Relaxed surfaces of ZrAu4Al2 (I4/mmm)

Miller indices refer to the conventional cell with roughly a = 3.5 Å, c = 19.6 Å. A slab's termination, or an adsorbate's site, needn't be the most stable one. Unless it was free, the lattice is the bulk crystal's, which may come from another functional.

A (110) slab (8 Al, 16 Au and 4 Zr atoms, net moment 0.9 μB), relaxed in RPBE:
28
Lattice="4.9953 0 0 -2.4977 10.2792 0 0 0 22.493" pbc="T T F"
Au 0 3.311 7.295
Au 2.498 6.968 7.295
Al 2.498 4.216 7.45
Al -0.001 6.063 7.45
Au 2.497 1.533 7.532
Au 0.001 8.746 7.532
Zr 0 0 7.633
Al -0.001 4.295 9.829
Al 2.498 5.984 9.829
Zr 2.498 0 10.037
Au -0.003 1.627 9.964
Au 2.5 8.652 9.964
Au 2.496 3.373 10.075
Au 0.001 6.906 10.075
Au -0.001 3.373 12.418
Au 2.499 6.906 12.418
Zr 0 0 12.456
Au 2.495 1.627 12.529
Au 0.003 8.652 12.529
Al 2.497 4.295 12.664
Al 0.001 5.984 12.664
Zr 2.498 0 14.86
Au -0.001 1.533 14.961
Al 0.001 4.216 15.043
Al 2.497 6.063 15.043
Au 2.498 8.746 14.961
Au 2.498 3.311 15.198
Au 0 6.968 15.198

A (110) slab with O added as an adsorbate (16 Al, 32 Au, 1 O and 8 Zr atoms, net moment 1 μB), relaxed in RPBE with the first 28 atoms held:
57
Lattice="9.9906 0 0 -2.4977 10.2792 0 0 0 22.493" pbc="T T F"
Au 0 3.311 6.045
Au 4.995 3.311 6.045
Au 2.498 6.968 6.045
Au 7.493 6.968 6.045
Al 2.498 4.216 6.2
Al 7.494 4.216 6.2
Al -0.001 6.063 6.2
Al 4.995 6.063 6.2
Au 2.497 1.533 6.282
Au 7.492 1.533 6.282
Au 0.001 8.746 6.282
Au 4.996 8.746 6.282
Zr 0 0 6.383
Zr 4.995 0 6.383
Al -0.001 4.295 8.579
Al 4.995 4.295 8.579
Al 2.498 5.984 8.579
Al 7.494 5.984 8.579
Au -0.003 1.627 8.714
Au 4.993 1.627 8.714
Au 2.5 8.652 8.714
Au 7.496 8.652 8.714
Zr 2.498 0 8.787
Zr 7.493 0 8.787
Au 2.496 3.373 8.825
Au 7.492 3.373 8.825
Au 0.001 6.906 8.825
Au 4.997 6.906 8.825
Au 0.004 3.37 11.15
Au 4.993 3.359 11.151
Au 2.492 6.91 11.15
Au 7.494 6.921 11.151
Zr 0.01 0.006 11.254
Au 2.501 1.548 11.281
Au 7.493 1.6 11.27
Au -0.004 8.732 11.279
Au 4.995 8.68 11.271
Zr 2.487 10.274 11.255
Al 2.497 4.272 11.381
Al 7.493 4.295 11.396
Al -0.002 6.008 11.383
Al 4.992 5.985 11.396
Zr 7.493 0.001 13.665
Au -0.036 1.541 13.691
Au 5.034 1.545 13.679
Au 2.533 8.74 13.693
Au 7.454 8.736 13.679
Al -0.002 4.216 13.764
Al 5.002 4.224 13.775
Al 2.498 6.065 13.765
Al 7.486 6.057 13.775
Au 2.5 3.343 13.889
Au 7.493 3.326 13.925
Au -0.004 6.939 13.89
Au 4.993 6.954 13.924
Zr 2.499 0 14.306
O 2.501 0.007 16.056

A (110) slab with O added as an adsorbate (16 Al, 32 Au, 1 O and 8 Zr atoms, net moment 0.9 μB), relaxed in RPBE with the first 28 atoms held:
57
Lattice="9.9906 0 0 -2.4977 10.2792 0 0 0 22.493" pbc="T T F"
Au 0 3.311 6.045
Au 4.995 3.311 6.045
Au 2.498 6.968 6.045
Au 7.493 6.968 6.045
Al 2.498 4.216 6.2
Al 7.494 4.216 6.2
Al -0.001 6.063 6.2
Al 4.995 6.063 6.2
Au 2.497 1.533 6.282
Au 7.492 1.533 6.282
Au 0.001 8.746 6.282
Au 4.996 8.746 6.282
Zr 0 0 6.383
Zr 4.995 0 6.383
Al -0.001 4.295 8.579
Al 4.995 4.295 8.579
Al 2.498 5.984 8.579
Al 7.494 5.984 8.579
Au -0.003 1.627 8.714
Au 4.993 1.627 8.714
Au 2.5 8.652 8.714
Au 7.496 8.652 8.714
Zr 2.498 0 8.787
Zr 7.493 0 8.787
Au 2.496 3.373 8.825
Au 7.492 3.373 8.825
Au 0.001 6.906 8.825
Au 4.997 6.906 8.825
Au 7.416 1.589 11.113
Au 2.374 1.547 11.247
Au -0.08 3.275 11.19
Au 4.911 3.405 11.154
Au 7.428 6.91 11.208
Au -0.081 8.706 11.224
Zr 2.443 10.269 11.211
Al -0.05 5.906 11.334
Au 4.921 8.685 11.291
Al 2.389 4.282 11.4
Al 7.433 4.294 11.393
Au 2.432 6.999 11.436
Zr 7.391 10.235 11.384
Al 4.909 6.037 11.456
Au 5.373 1.486 13.597
Al 0.303 1.97 13.631
Au 8.119 0.365 13.708
Au 0.17 7.136 13.711
Al 5.176 4.096 13.782
Au 7.703 8.731 13.799
Zr 0.311 10.244 13.782
Au 2.788 2.997 13.923
Au 7.68 3.362 13.882
Al 2.619 5.741 13.887
Al 7.817 5.991 13.887
Zr 3.12 8.796 13.905
Au 5.228 6.664 14.102
Au 0.294 4.432 14.325
O 1.536 9.247 14.982

A (110) slab (16 Al, 32 Au and 8 Zr atoms, net moment 1.8 μB), relaxed in RPBE with the first 28 atoms held:
56
Lattice="9.9906 0 0 -2.4977 10.2792 0 0 0 22.493" pbc="T T F"
Au 0 3.311 6.045
Au 4.995 3.311 6.045
Au 2.498 6.968 6.045
Au 7.493 6.968 6.045
Al 2.498 4.216 6.2
Al 7.494 4.216 6.2
Al -0.001 6.063 6.2
Al 4.995 6.063 6.2
Au 2.497 1.533 6.282
Au 7.492 1.533 6.282
Au 0.001 8.746 6.282
Au 4.996 8.746 6.282
Zr 0 0 6.383
Zr 4.995 0 6.383
Al -0.001 4.295 8.579
Al 4.995 4.295 8.579
Al 2.498 5.984 8.579
Al 7.494 5.984 8.579
Au -0.003 1.627 8.714
Au 4.993 1.627 8.714
Au 2.5 8.652 8.714
Au 7.496 8.652 8.714
Zr 2.498 0 8.787
Zr 7.493 0 8.787
Au 2.496 3.373 8.825
Au 7.492 3.373 8.825
Au 0.001 6.906 8.825
Au 4.997 6.906 8.825
Zr 4.998 0.001 11.203
Zr 9.987 0 11.202
Au 0.001 3.376 11.162
Au 4.995 3.373 11.163
Au 2.494 6.904 11.162
Au 7.492 6.906 11.162
Au 2.497 1.618 11.285
Au 7.495 1.626 11.279
Au 0 8.662 11.283
Au 4.993 8.654 11.279
Al 2.497 4.292 11.409
Al 7.492 4.295 11.409
Al -0.003 5.988 11.41
Al 4.993 5.985 11.409
Zr 2.499 0 13.62
Zr 7.493 0.001 13.613
Au 0 1.531 13.705
Au 4.995 1.53 13.707
Au 2.497 8.75 13.708
Au 7.493 8.751 13.707
Al 0.002 4.214 13.789
Al 4.998 4.213 13.79
Al 2.494 6.067 13.789
Al 7.49 6.068 13.79
Au 2.5 3.315 13.942
Au 7.495 3.315 13.942
Au -0.004 6.967 13.944
Au 4.991 6.965 13.941
